Relaxed structures from a DFT study of O at the Σ7 (321)[-111] symmetric tilt grain boundary in fcc Cu

They can include metastable forms and reference structures, such as a clean host or a free molecule. Learned potentials proposed many of the starting structures, and made any amorphous part.

A periodic cell (200 Cu and 1 O atoms), relaxed in r2SCAN with the first 32 atoms held:
201
Lattice="8.2576 -3.8621 0 8.2576 7.7243 0 0 0 24.3917" pbc="T T T"
Cu 5.228 -0.902 0.662
Cu 3.164 2.96 0.662
Cu 9.357 2.96 0.662
Cu 7.293 6.822 0.662
Cu 3.298 0.558 1.048
Cu 9.491 0.558 1.048
Cu 7.427 4.42 1.048
Cu 13.62 4.42 1.048
Cu 9.492 -2.159 1.667
Cu 7.427 1.703 1.667
Cu 13.621 1.704 1.667
Cu 11.556 5.566 1.667
Cu 7.43 -0.774 1.836
Cu 5.365 3.088 1.836
Cu 11.559 3.088 1.836
Cu 9.494 6.95 1.836
Cu 4.968 -0.919 22.712
Cu 11.162 -0.919 22.712
Cu 9.097 2.943 22.712
Cu 15.29 2.943 22.712
Cu 6.919 -2.384 23.582
Cu 4.854 1.478 23.582
Cu 11.048 1.478 23.582
Cu 8.983 5.34 23.582
Cu 0.879 0.191 23.867
Cu 7.073 0.191 23.867
Cu 5.008 4.053 23.867
Cu 11.202 4.053 23.867
Cu 2.865 -1.233 23.986
Cu 9.059 -1.233 23.986
Cu 6.994 2.629 23.986
Cu 13.188 2.629 23.986
Cu 7.426 -3.177 2.492
Cu 5.362 0.686 2.492
Cu 11.555 0.685 2.493
Cu 9.49 4.548 2.492
Cu 5.378 -1.776 3.001
Cu 3.314 2.085 3.004
Cu 9.507 2.085 2.999
Cu 7.442 5.946 3.002
Cu 3.277 -0.407 3.411
Cu 9.47 -0.41 3.412
Cu 7.404 3.453 3.407
Cu 13.598 3.452 3.409
Cu 1.224 0.925 3.947
Cu 7.418 0.923 3.943
Cu 5.351 4.783 3.944
Cu 11.545 4.786 3.942
Cu 7.425 -1.525 4.367
Cu 5.36 2.335 4.373
Cu 11.552 2.337 4.371
Cu 9.489 6.201 4.371
Cu 5.34 -0.134 4.877
Cu 11.533 -0.136 4.882
Cu 9.467 3.727 4.873
Cu 15.662 3.724 4.876
Cu 3.282 1.238 5.366
Cu 9.475 1.24 5.355
Cu 7.409 5.098 5.357
Cu 13.602 5.099 5.353
Cu 3.274 -1.246 5.803
Cu 9.468 -1.246 5.809
Cu 7.402 2.616 5.8
Cu 13.594 2.612 5.801
Cu 1.212 0.12 6.31
Cu 7.404 0.12 6.304
Cu 5.339 3.978 6.309
Cu 11.53 3.982 6.301
Cu 7.394 -2.349 6.777
Cu 5.33 1.514 6.795
Cu 11.525 1.515 6.792
Cu 9.457 5.375 6.785
Cu 5.33 -0.952 7.244
Cu 9.461 2.915 7.242
Cu 7.394 6.769 7.244
Cu 3.27 2.913 7.26
Cu 9.464 0.411 7.733
Cu 7.393 4.264 7.741
Cu 13.584 4.264 7.727
Cu 3.269 0.405 7.751
Cu 9.452 -2.08 8.176
Cu 7.384 1.784 8.167
Cu 13.578 1.778 8.176
Cu 11.511 5.642 8.173
Cu 7.392 -0.706 8.688
Cu 5.329 3.151 8.711
Cu 11.522 3.156 8.697
Cu 9.458 7.006 8.695
Cu 7.365 -3.164 9.2
Cu 5.299 0.721 9.245
Cu 11.495 0.73 9.247
Cu 9.414 4.583 9.228
Cu 5.319 -1.756 9.568
Cu 3.272 2.12 9.594
Cu 9.46 2.126 9.564
Cu 7.393 5.974 9.579
Cu 3.25 -0.486 10.125
Cu 9.459 -0.464 10.101
Cu 7.379 3.384 10.117
Cu 13.568 3.386 10.104
Cu 1.183 0.926 10.488
Cu 7.376 0.961 10.499
Cu 5.307 4.8 10.512
Cu 11.455 4.796 10.499
Cu 7.378 -1.485 11.099
Cu 5.446 2.413 11.442
Cu 11.653 2.422 11.418
Cu 9.556 6.284 11.42
Cu 5.269 -0.152 11.67
Cu 11.478 -0.157 11.685
Cu 9.493 1.288 11.74
Cu 9.406 3.711 11.668
Cu 15.553 3.661 11.652
Cu 3.278 1.257 11.774
Cu 7.415 5.11 11.763
Cu 13.503 5.111 11.756
Cu 1.039 0.822 12.876
Cu 7.17 0.961 12.851
Cu 5.127 4.743 12.863
Cu 11.288 4.719 12.868
O 7.803 -1.716 13.027
Cu 2.958 -0.582 13.223
Cu 13.273 3.292 13.246
Cu 9.269 -0.442 13.309
Cu 7.105 3.33 13.264
Cu 4.969 -1.749 13.894
Cu 2.982 2.14 13.887
Cu 9.16 2.132 13.873
Cu 7.086 5.978 13.877
Cu 5.009 0.74 14.056
Cu 11.236 0.77 14.082
Cu 9.14 4.601 14.085
Cu 7.029 -3.195 14.182
Cu 7.063 -0.68 14.729
Cu 5.035 3.164 14.71
Cu 11.21 3.166 14.728
Cu 9.15 7.007 14.735
Cu 7.063 1.768 15.214
Cu 13.254 1.768 15.22
Cu 11.174 5.622 15.226
Cu 9.174 -2.1 15.281
Cu 2.97 0.388 15.623
Cu 7.089 4.257 15.644
Cu 9.16 0.41 15.663
Cu 13.269 4.254 15.66
Cu 5.011 -0.937 16.165
Cu 11.216 -0.926 16.163
Cu 9.137 2.927 16.165
Cu 15.327 2.92 16.169
Cu 7.068 -2.341 16.614
Cu 5 1.52 16.588
Cu 11.199 1.526 16.606
Cu 9.123 5.373 16.609
Cu 0.879 0.123 17.112
Cu 7.075 0.131 17.096
Cu 5.012 3.994 17.102
Cu 11.2 3.993 17.113
Cu 2.937 -1.241 17.582
Cu 9.132 -1.235 17.597
Cu 7.064 2.619 17.583
Cu 13.258 2.618 17.592
Cu 2.94 1.243 18.023
Cu 9.131 1.251 18.037
Cu 7.061 5.106 18.03
Cu 13.257 5.107 18.036
Cu 4.995 -0.119 18.524
Cu 11.19 -0.118 18.528
Cu 9.119 3.742 18.532
Cu 15.313 3.742 18.534
Cu 7.062 -1.51 19.018
Cu 4.998 2.349 19.008
Cu 11.19 2.351 19.019
Cu 9.125 6.212 19.015
Cu 9.119 -2.907 19.476
Cu 7.054 0.954 19.47
Cu 13.247 0.951 19.478
Cu 11.18 4.817 19.478
Cu 2.918 -0.397 19.961
Cu 9.113 -0.396 19.966
Cu 7.047 3.464 19.964
Cu 13.24 3.464 19.969
Cu 4.987 -1.769 20.393
Cu 2.925 2.091 20.389
Cu 9.116 2.092 20.396
Cu 7.053 5.952 20.395
Cu 7.038 -3.139 20.921
Cu 4.973 0.722 20.916
Cu 11.166 0.724 20.922
Cu 9.101 4.586 20.922
Cu 7.06 -0.705 21.458
Cu 4.995 3.155 21.456
Cu 11.188 3.158 21.459
Cu 9.124 7.019 21.458
Cu 9.09 -2.097 21.8
Cu 7.023 1.763 21.798
Cu 13.216 1.763 21.8
Cu 11.153 5.628 21.8
Cu 2.908 0.501 22.333
Cu 9.099 0.499 22.334
Cu 7.035 4.362 22.334
Cu 13.229 4.364 22.335

A periodic cell (200 Cu and 1 O atoms), relaxed in r2SCAN with the first 32 atoms held:
201
Lattice="8.2576 -3.8621 0 8.2576 7.7243 0 0 0 24.3917" pbc="T T T"
Cu 5.228 -0.902 0.662
Cu 3.164 2.96 0.662
Cu 9.357 2.96 0.662
Cu 7.293 6.822 0.662
Cu 3.298 0.558 1.048
Cu 9.491 0.558 1.048
Cu 7.427 4.42 1.048
Cu 13.62 4.42 1.048
Cu 9.492 -2.159 1.667
Cu 7.427 1.703 1.667
Cu 13.621 1.704 1.667
Cu 11.556 5.566 1.667
Cu 7.43 -0.774 1.836
Cu 5.365 3.088 1.836
Cu 11.559 3.088 1.836
Cu 9.494 6.95 1.836
Cu 4.968 -0.919 22.712
Cu 11.162 -0.919 22.712
Cu 9.097 2.943 22.712
Cu 15.29 2.943 22.712
Cu 6.919 -2.384 23.582
Cu 4.854 1.478 23.582
Cu 11.048 1.478 23.582
Cu 8.983 5.34 23.582
Cu 0.879 0.191 23.867
Cu 7.073 0.191 23.867
Cu 5.008 4.053 23.867
Cu 11.202 4.053 23.867
Cu 2.865 -1.233 23.986
Cu 9.059 -1.233 23.986
Cu 6.994 2.629 23.986
Cu 13.188 2.629 23.986
Cu 7.424 -3.179 2.493
Cu 5.361 0.686 2.492
Cu 11.553 0.684 2.492
Cu 9.488 4.548 2.489
Cu 5.375 -1.778 3
Cu 3.312 2.083 3.005
Cu 9.504 2.084 2.999
Cu 7.439 5.944 3.002
Cu 3.274 -0.41 3.409
Cu 9.467 -0.41 3.411
Cu 13.595 3.449 3.408
Cu 7.401 3.451 3.411
Cu 1.221 0.919 3.945
Cu 7.414 0.922 3.945
Cu 5.348 4.779 3.943
Cu 11.539 4.781 3.939
Cu 7.42 -1.528 4.365
Cu 5.357 2.331 4.376
Cu 11.548 2.332 4.369
Cu 9.483 6.194 4.369
Cu 5.336 -0.138 4.877
Cu 11.529 -0.141 4.883
Cu 9.459 3.722 4.876
Cu 15.654 3.72 4.877
Cu 3.279 1.231 5.367
Cu 9.471 1.239 5.356
Cu 7.399 5.095 5.364
Cu 13.595 5.093 5.351
Cu 3.266 -1.253 5.802
Cu 9.463 -1.247 5.799
Cu 7.395 2.611 5.81
Cu 13.589 2.607 5.802
Cu 1.202 0.105 6.301
Cu 7.398 0.118 6.304
Cu 5.332 3.975 6.309
Cu 11.52 3.975 6.295
Cu 7.39 -2.353 6.776
Cu 5.324 1.512 6.803
Cu 11.518 1.512 6.788
Cu 9.44 5.366 6.784
Cu 5.317 -0.955 7.237
Cu 9.447 2.907 7.25
Cu 3.27 2.911 7.258
Cu 7.381 6.765 7.257
Cu 9.462 0.406 7.732
Cu 7.379 4.261 7.75
Cu 13.568 4.257 7.725
Cu 3.267 0.389 7.757
Cu 9.48 -2.1 8.129
Cu 7.377 1.775 8.19
Cu 13.564 1.768 8.179
Cu 11.475 5.627 8.163
Cu 7.353 -0.685 8.652
Cu 5.322 3.149 8.714
Cu 11.501 3.147 8.686
Cu 9.444 7 8.696
Cu 7.314 -3.189 9.192
Cu 9.388 4.568 9.23
Cu 5.28 0.717 9.269
Cu 11.493 0.731 9.258
Cu 5.237 -1.761 9.54
Cu 3.263 2.115 9.584
Cu 9.453 2.112 9.593
Cu 7.384 5.979 9.604
Cu 9.5 -0.427 10.096
Cu 7.368 3.37 10.132
Cu 13.539 3.359 10.105
Cu 3.218 -0.5 10.153
O 7.958 -1.641 10.398
Cu 1.186 0.876 10.525
Cu 7.351 0.957 10.543
Cu 5.303 4.788 10.523
Cu 11.418 4.766 10.497
Cu 5.449 2.411 11.492
Cu 11.658 2.422 11.494
Cu 9.547 6.276 11.495
Cu 11.491 -0.151 11.697
Cu 5.254 -0.149 11.691
Cu 9.4 3.698 11.689
Cu 13.454 5.094 11.716
Cu 3.267 1.268 11.768
Cu 9.494 1.271 11.786
Cu 15.522 3.656 11.766
Cu 7.407 5.099 11.774
Cu 7.287 -1.505 12.272
Cu 1.024 0.868 12.92
Cu 7.193 0.943 12.896
Cu 11.287 4.739 12.877
Cu 5.134 4.76 12.878
Cu 3.002 -0.564 13.241
Cu 9.254 -0.485 13.338
Cu 7.11 3.329 13.283
Cu 13.307 3.322 13.272
Cu 5.078 -1.739 13.848
Cu 3.001 2.14 13.883
Cu 9.17 2.142 13.897
Cu 7.103 5.983 13.893
Cu 5.032 0.747 14.092
Cu 11.248 0.771 14.098
Cu 9.151 4.607 14.096
Cu 7.108 -3.157 14.167
Cu 7.124 -0.699 14.706
Cu 5.046 3.167 14.716
Cu 11.233 3.171 14.722
Cu 9.174 7.006 14.73
Cu 9.157 -2.089 15.235
Cu 7.076 1.776 15.24
Cu 13.277 1.777 15.229
Cu 11.223 5.635 15.208
Cu 2.978 0.398 15.631
Cu 9.171 0.418 15.676
Cu 7.105 4.263 15.656
Cu 13.294 4.267 15.652
Cu 5.032 -0.935 16.148
Cu 11.222 -0.925 16.163
Cu 9.156 2.934 16.175
Cu 15.347 2.926 16.178
Cu 7.08 -2.337 16.615
Cu 5.01 1.52 16.596
Cu 11.212 1.529 16.606
Cu 9.15 5.381 16.603
Cu 0.896 0.134 17.105
Cu 7.085 0.131 17.102
Cu 5.023 3.997 17.106
Cu 11.217 4.001 17.107
Cu 2.953 -1.236 17.578
Cu 9.143 -1.235 17.589
Cu 7.076 2.625 17.595
Cu 13.27 2.625 17.594
Cu 2.948 1.25 18.024
Cu 9.141 1.253 18.043
Cu 7.078 5.111 18.036
Cu 13.271 5.114 18.032
Cu 5.003 -0.117 18.521
Cu 11.196 -0.114 18.53
Cu 9.133 3.749 18.535
Cu 15.327 3.746 18.535
Cu 7.071 -1.507 19.018
Cu 5.005 2.352 19.011
Cu 11.2 2.357 19.017
Cu 9.138 6.217 19.013
Cu 9.127 -2.904 19.474
Cu 7.06 0.955 19.476
Cu 13.255 0.957 19.477
Cu 11.192 4.822 19.475
Cu 2.927 -0.394 19.96
Cu 9.119 -0.395 19.966
Cu 7.053 3.467 19.968
Cu 13.249 3.469 19.968
Cu 4.996 -1.767 20.392
Cu 2.931 2.093 20.39
Cu 9.122 2.094 20.397
Cu 7.06 5.955 20.394
Cu 7.044 -3.137 20.922
Cu 4.979 0.723 20.916
Cu 11.171 0.725 20.921
Cu 9.108 4.588 20.92
Cu 7.064 -0.705 21.462
Cu 4.998 3.157 21.457
Cu 11.193 3.159 21.459
Cu 9.129 7.021 21.457
Cu 9.094 -2.096 21.799
Cu 7.026 1.765 21.8
Cu 13.222 1.766 21.8
Cu 11.157 5.629 21.799
Cu 2.911 0.5 22.333
Cu 9.102 0.501 22.335
Cu 7.038 4.363 22.336
Cu 13.232 4.365 22.337

A periodic cell (200 Cu and 1 O atoms), relaxed in r2SCAN with the first 32 atoms held:
201
Lattice="8.2576 -3.8621 0 8.2576 7.7243 0 0 0 24.3917" pbc="T T T"
Cu 5.228 -0.902 0.662
Cu 3.164 2.96 0.662
Cu 9.357 2.96 0.662
Cu 7.293 6.822 0.662
Cu 3.298 0.558 1.048
Cu 9.491 0.558 1.048
Cu 7.427 4.42 1.048
Cu 13.62 4.42 1.048
Cu 9.492 -2.159 1.667
Cu 7.427 1.703 1.667
Cu 13.621 1.704 1.667
Cu 11.556 5.566 1.667
Cu 7.43 -0.774 1.836
Cu 5.365 3.088 1.836
Cu 11.559 3.088 1.836
Cu 9.494 6.95 1.836
Cu 4.968 -0.919 22.712
Cu 11.162 -0.919 22.712
Cu 9.097 2.943 22.712
Cu 15.29 2.943 22.712
Cu 6.919 -2.384 23.582
Cu 4.854 1.478 23.582
Cu 11.048 1.478 23.582
Cu 8.983 5.34 23.582
Cu 0.879 0.191 23.867
Cu 7.073 0.191 23.867
Cu 5.008 4.053 23.867
Cu 11.202 4.053 23.867
Cu 2.865 -1.233 23.986
Cu 9.059 -1.233 23.986
Cu 6.994 2.629 23.986
Cu 13.188 2.629 23.986
Cu 7.429 -3.179 2.494
Cu 5.364 0.686 2.491
Cu 11.558 0.682 2.494
Cu 9.491 4.547 2.489
Cu 5.381 -1.776 2.999
Cu 3.318 2.083 3.006
Cu 9.511 2.083 3.001
Cu 7.443 5.944 3.001
Cu 3.283 -0.408 3.411
Cu 9.476 -0.41 3.409
Cu 7.409 3.449 3.407
Cu 13.603 3.452 3.407
Cu 1.232 0.923 3.945
Cu 7.425 0.924 3.94
Cu 5.357 4.779 3.943
Cu 11.549 4.784 3.939
Cu 7.433 -1.526 4.365
Cu 5.368 2.332 4.377
Cu 11.56 2.332 4.367
Cu 9.494 6.198 4.364
Cu 5.349 -0.136 4.876
Cu 11.542 -0.142 4.885
Cu 9.475 3.723 4.874
Cu 15.671 3.722 4.876
Cu 13.609 5.098 5.348
Cu 3.292 1.234 5.37
Cu 9.486 1.235 5.359
Cu 7.418 5.091 5.355
Cu 3.282 -1.249 5.802
Cu 9.479 -1.249 5.804
Cu 7.416 2.613 5.806
Cu 13.607 2.607 5.795
Cu 1.225 0.115 6.304
Cu 7.416 0.122 6.295
Cu 5.35 3.974 6.308
Cu 11.541 3.976 6.292
Cu 7.408 -2.35 6.773
Cu 5.344 1.508 6.802
Cu 11.541 1.511 6.787
Cu 9.474 5.372 6.781
Cu 5.339 -0.957 7.239
Cu 9.479 2.909 7.247
Cu 7.412 6.759 7.241
Cu 3.283 2.905 7.262
Cu 9.481 0.406 7.737
Cu 7.411 4.267 7.738
Cu 13.6 4.257 7.71
Cu 3.288 0.394 7.758
Cu 9.468 -2.092 8.173
Cu 7.407 1.784 8.172
Cu 13.6 1.776 8.17
Cu 11.526 5.63 8.168
Cu 7.397 -0.699 8.667
Cu 5.352 3.147 8.711
Cu 11.543 3.151 8.687
Cu 9.479 6.997 8.692
Cu 7.377 -3.172 9.184
Cu 11.528 0.723 9.237
Cu 9.431 4.568 9.215
Cu 5.324 0.701 9.258
Cu 5.316 -1.777 9.559
Cu 3.307 2.101 9.591
Cu 9.492 2.114 9.59
Cu 7.424 5.982 9.595
Cu 3.264 -0.509 10.145
Cu 9.493 -0.428 10.057
Cu 7.408 3.399 10.106
Cu 13.587 3.389 10.089
Cu 1.225 0.841 10.489
Cu 7.4 0.987 10.508
Cu 5.343 4.816 10.508
Cu 11.453 4.771 10.499
Cu 7.228 -1.487 11.105
Cu 5.493 2.419 11.411
Cu 11.691 2.432 11.435
Cu 9.562 6.246 11.446
O 9.034 -1.485 11.714
Cu 5.28 -0.175 11.7
Cu 11.578 -0.14 11.659
Cu 9.409 3.684 11.676
Cu 15.53 3.668 11.705
Cu 3.382 1.256 11.793
Cu 9.562 1.276 11.79
Cu 7.428 5.102 11.782
Cu 13.49 5.09 11.765
Cu 0.996 0.809 12.928
Cu 7.152 0.931 12.868
Cu 11.276 4.731 12.871
Cu 5.14 4.778 12.874
Cu 2.965 -0.58 13.227
Cu 7.081 3.32 13.267
Cu 13.268 3.321 13.288
Cu 9.153 -0.457 13.393
Cu 5.012 -1.738 13.885
Cu 2.956 2.142 13.896
Cu 9.126 2.131 13.889
Cu 7.079 6.014 13.878
Cu 7.05 -3.126 14.136
Cu 4.987 0.745 14.074
Cu 11.217 0.773 14.057
Cu 9.119 4.603 14.079
Cu 7.045 -0.68 14.735
Cu 5.003 3.175 14.707
Cu 11.188 3.169 14.724
Cu 9.136 7.012 14.726
Cu 9.099 -2.092 15.239
Cu 7.032 1.778 15.222
Cu 13.239 1.777 15.227
Cu 11.17 5.63 15.216
Cu 2.934 0.4 15.627
Cu 7.07 4.271 15.632
Cu 9.129 0.416 15.668
Cu 13.255 4.266 15.657
Cu 4.982 -0.927 16.165
Cu 11.181 -0.921 16.164
Cu 9.117 2.938 16.168
Cu 15.313 2.926 16.175
Cu 7.039 -2.334 16.609
Cu 4.974 1.526 16.59
Cu 11.176 1.529 16.599
Cu 9.108 5.386 16.598
Cu 0.861 0.136 17.111
Cu 7.05 0.143 17.116
Cu 4.992 3.998 17.1
Cu 11.181 4 17.108
Cu 2.914 -1.234 17.578
Cu 9.11 -1.233 17.592
Cu 7.047 2.628 17.58
Cu 13.24 2.626 17.589
Cu 2.918 1.252 18.021
Cu 9.115 1.254 18.035
Cu 7.048 5.107 18.029
Cu 13.238 5.116 18.033
Cu 4.975 -0.113 18.527
Cu 11.172 -0.112 18.526
Cu 15.298 3.748 18.531
Cu 9.106 3.75 18.53
Cu 7.046 -1.505 19.017
Cu 4.983 2.355 19.008
Cu 11.177 2.357 19.015
Cu 9.11 6.217 19.015
Cu 9.105 -2.902 19.476
Cu 7.04 0.963 19.478
Cu 13.233 0.959 19.474
Cu 11.168 4.824 19.474
Cu 2.907 -0.393 19.96
Cu 9.101 -0.393 19.967
Cu 7.036 3.466 19.965
Cu 13.229 3.471 19.967
Cu 4.978 -1.767 20.394
Cu 2.914 2.095 20.389
Cu 9.107 2.096 20.394
Cu 7.041 5.955 20.391
Cu 7.029 -3.136 20.921
Cu 4.965 0.726 20.918
Cu 11.158 0.726 20.919
Cu 9.094 4.588 20.921
Cu 7.055 -0.702 21.456
Cu 4.989 3.159 21.454
Cu 11.183 3.161 21.456
Cu 9.118 7.021 21.454
Cu 9.084 -2.096 21.801
Cu 7.017 1.765 21.802
Cu 13.211 1.766 21.8
Cu 11.147 5.63 21.798
Cu 2.904 0.501 22.333
Cu 9.097 0.501 22.336
Cu 7.032 4.362 22.334
Cu 13.225 4.364 22.337

A periodic cell (199 Cu and 1 O atoms), relaxed in r2SCAN with the first 32 atoms held:
200
Lattice="8.2576 -3.8621 0 8.2576 7.7243 0 0 0 24.3917" pbc="T T T"
Cu 5.228 -0.902 0.662
Cu 3.164 2.96 0.662
Cu 9.357 2.96 0.662
Cu 7.293 6.822 0.662
Cu 3.298 0.558 1.048
Cu 9.491 0.558 1.048
Cu 7.427 4.42 1.048
Cu 13.62 4.42 1.048
Cu 9.492 -2.159 1.667
Cu 7.427 1.703 1.667
Cu 13.621 1.704 1.667
Cu 11.556 5.566 1.667
Cu 7.43 -0.774 1.836
Cu 5.365 3.088 1.836
Cu 11.559 3.088 1.836
Cu 9.494 6.95 1.836
Cu 4.968 -0.919 22.712
Cu 11.162 -0.919 22.712
Cu 9.097 2.943 22.712
Cu 15.29 2.943 22.712
Cu 6.919 -2.384 23.582
Cu 4.854 1.478 23.582
Cu 11.048 1.478 23.582
Cu 8.983 5.34 23.582
Cu 0.879 0.191 23.867
Cu 7.073 0.191 23.867
Cu 5.008 4.053 23.867
Cu 11.202 4.053 23.867
Cu 2.865 -1.233 23.986
Cu 9.059 -1.233 23.986
Cu 6.994 2.629 23.986
Cu 13.188 2.629 23.986
Cu 7.423 -3.176 2.504
Cu 5.361 0.683 2.504
Cu 11.551 0.685 2.5
Cu 9.489 4.543 2.512
Cu 5.374 -1.778 3.013
Cu 3.311 2.084 3.009
Cu 9.502 2.082 3.017
Cu 7.44 5.947 3.007
Cu 3.27 -0.41 3.42
Cu 9.463 -0.41 3.425
Cu 7.402 3.451 3.422
Cu 13.591 3.453 3.419
Cu 1.216 0.929 3.959
Cu 7.415 0.925 3.962
Cu 5.346 4.786 3.95
Cu 11.535 4.784 3.958
Cu 7.417 -1.523 4.392
Cu 5.355 2.335 4.382
Cu 11.542 2.334 4.388
Cu 9.479 6.199 4.391
Cu 5.334 -0.136 4.9
Cu 11.523 -0.137 4.891
Cu 9.457 3.715 4.917
Cu 15.652 3.727 4.894
Cu 3.273 1.238 5.374
Cu 9.464 1.235 5.401
Cu 7.398 5.101 5.369
Cu 13.588 5.098 5.378
Cu 3.26 -1.249 5.825
Cu 9.456 -1.24 5.839
Cu 7.394 2.612 5.834
Cu 13.58 2.615 5.818
Cu 1.2 0.13 6.335
Cu 7.4 0.121 6.345
Cu 5.325 3.981 6.315
Cu 11.51 3.973 6.335
Cu 7.376 -2.346 6.816
Cu 5.32 1.515 6.811
Cu 11.507 1.51 6.814
Cu 9.442 5.37 6.813
Cu 5.318 -0.95 7.273
Cu 3.255 2.916 7.264
Cu 9.441 2.887 7.335
Cu 7.379 6.774 7.261
Cu 7.375 4.271 7.747
Cu 3.248 0.412 7.766
Cu 9.453 0.412 7.838
Cu 13.558 4.262 7.763
Cu 9.428 -2.055 8.22
Cu 7.382 1.78 8.22
Cu 13.559 1.779 8.188
Cu 11.494 5.641 8.196
Cu 11.481 3.131 8.75
Cu 5.309 3.155 8.716
Cu 9.435 7.009 8.72
Cu 7.385 -0.712 8.752
Cu 7.333 -3.155 9.242
Cu 5.262 0.728 9.262
Cu 11.483 0.722 9.271
Cu 9.398 4.564 9.258
Cu 5.309 -1.747 9.602
Cu 3.232 2.141 9.598
Cu 7.37 5.979 9.592
Cu 9.476 2.086 9.8
Cu 3.219 -0.478 10.136
Cu 7.348 3.403 10.114
Cu 13.539 3.37 10.135
Cu 9.446 -0.443 10.286
Cu 1.144 0.946 10.512
Cu 7.276 0.946 10.521
Cu 5.275 4.807 10.53
Cu 11.468 4.801 10.518
Cu 7.412 -1.543 11.343
Cu 9.541 6.298 11.429
Cu 5.422 2.426 11.457
Cu 11.605 2.417 11.506
Cu 5.219 -0.181 11.686
Cu 11.498 -0.134 11.708
Cu 15.566 3.676 11.691
Cu 9.41 3.765 11.658
O 8.833 1.014 11.799
Cu 3.244 1.28 11.768
Cu 7.395 5.109 11.771
Cu 13.552 5.099 11.781
Cu 9.201 -2.948 12.855
Cu 7.055 0.914 12.883
Cu 5.112 4.761 12.881
Cu 11.293 4.753 12.868
Cu 9.212 -0.501 13.056
Cu 2.925 -0.55 13.223
Cu 7.083 3.335 13.276
Cu 13.266 3.3 13.253
Cu 9.248 2.098 13.55
Cu 4.989 -1.711 13.873
Cu 2.921 2.157 13.871
Cu 7.073 6.006 13.873
Cu 9.119 4.591 14.047
Cu 7.036 -3.109 14.062
Cu 11.252 0.73 14.123
Cu 4.964 0.754 14.074
Cu 7.072 -0.694 14.667
Cu 11.19 3.141 14.663
Cu 5.014 3.155 14.708
Cu 9.124 7.033 14.683
Cu 9.094 -2.049 15.153
Cu 7.067 1.772 15.177
Cu 13.251 1.78 15.226
Cu 11.159 5.636 15.196
Cu 9.154 0.425 15.515
Cu 2.933 0.406 15.613
Cu 7.065 4.274 15.63
Cu 13.248 4.268 15.62
Cu 9.123 2.904 16.014
Cu 4.989 -0.928 16.148
Cu 11.184 -0.929 16.155
Cu 15.314 2.943 16.15
Cu 7.043 -2.332 16.564
Cu 4.985 1.522 16.58
Cu 11.175 1.524 16.583
Cu 9.104 5.38 16.561
Cu 7.068 0.14 17.058
Cu 0.863 0.153 17.061
Cu 4.991 3.997 17.095
Cu 11.173 3.99 17.065
Cu 9.112 -1.223 17.538
Cu 7.057 2.627 17.541
Cu 2.912 -1.239 17.56
Cu 13.238 2.632 17.574
Cu 2.919 1.251 18.011
Cu 9.117 1.255 17.969
Cu 7.048 5.117 18.012
Cu 13.237 5.111 18.009
Cu 4.98 -0.115 18.506
Cu 11.17 -0.115 18.515
Cu 9.107 3.734 18.465
Cu 15.302 3.753 18.509
Cu 7.049 -1.503 18.984
Cu 4.987 2.354 18.997
Cu 11.176 2.354 18.994
Cu 9.11 6.219 18.982
Cu 9.105 -2.897 19.45
Cu 7.047 0.963 19.443
Cu 13.236 0.96 19.464
Cu 11.165 4.817 19.451
Cu 2.907 -0.395 19.946
Cu 9.102 -0.391 19.936
Cu 7.041 3.468 19.937
Cu 13.229 3.47 19.953
Cu 4.977 -1.767 20.379
Cu 2.916 2.093 20.382
Cu 9.109 2.094 20.366
Cu 7.044 5.958 20.382
Cu 7.031 -3.136 20.905
Cu 4.97 0.722 20.905
Cu 11.16 0.724 20.909
Cu 9.096 4.58 20.889
Cu 7.054 -0.7 21.438
Cu 4.991 3.158 21.445
Cu 11.18 3.158 21.446
Cu 9.117 7.021 21.439
Cu 9.084 -2.093 21.788
Cu 7.023 1.769 21.786
Cu 13.213 1.766 21.794
Cu 11.146 5.628 21.79
Cu 2.904 0.497 22.323
Cu 9.098 0.498 22.32
Cu 7.036 4.359 22.32
Cu 13.226 4.362 22.326
